Relaxed structures from a DFT study of the gas-phase protolysis AlCl3 + CH3CH(CH3)OH → Al(CH3CH(CH3)O)Cl2 + HCl

They can include metastable forms and fragments. Learned potentials proposed many of the starting structures.

A free molecule (3 C, 8 H and 1 O atoms, singlet), relaxed in ωB97X-D3(BJ):
12
pbc="F F F"
C -0.491 -1.054 0.549
H -0.988 -0.56 1.399
H -1.265 -1.455 -0.126
H 0.09 -1.908 0.937
C 0.41 -0.064 -0.184
H 0.893 -0.583 -1.036
C -0.356 1.136 -0.716
H 0.327 1.833 -1.225
H -0.842 1.673 0.114
H -1.131 0.819 -1.432
O 1.423 0.452 0.686
H 1.929 -0.29 1.035

A free molecule (1 Al, 3 C, 2 Cl, 7 H and 1 O atoms, singlet), relaxed in ωB97X-D3(BJ):
14
pbc="F F F"
Al -2.131 0.767 0.103
C 1.269 0.859 -0.339
H 0.978 1.325 0.618
H 2.331 0.574 -0.27
H 1.164 1.605 -1.141
C 0.399 -0.359 -0.626
H 0.725 -0.811 -1.58
C 0.489 -1.414 0.471
H 1.52 -1.789 0.571
H 0.185 -0.988 1.442
H -0.166 -2.267 0.239
O -0.955 0.035 -0.823
Cl -1.811 1.372 2.069
Cl -3.998 1.092 -0.735

A free molecule (1 Cl and 1 H atoms, singlet), relaxed in ωB97X-D3(BJ):
2
pbc="F F F"
Cl 0.627 -0.078 0.106
H -0.627 0.078 -0.106

The reactants' complex (1 Al, 3 C, 3 Cl, 8 H and 1 O atoms, singlet), relaxed in ωB97X-D3(BJ):
16
pbc="F F F"
Al 0.655 -2.044 1.181
Cl 0.515 -1.223 3.114
Cl -0.441 -3.792 0.747
Cl 2.584 -1.917 0.335
C -1.14 1.468 0.298
H -0.846 2.525 0.214
H -1.992 1.295 -0.38
H -1.46 1.274 1.332
C 0.035 0.582 -0.068
H 0.859 0.726 0.645
C 0.536 0.737 -1.491
H 1.371 0.049 -1.685
H 0.887 1.767 -1.649
H -0.272 0.543 -2.217
O -0.353 -0.821 0.155
H -0.938 -1.168 -0.532
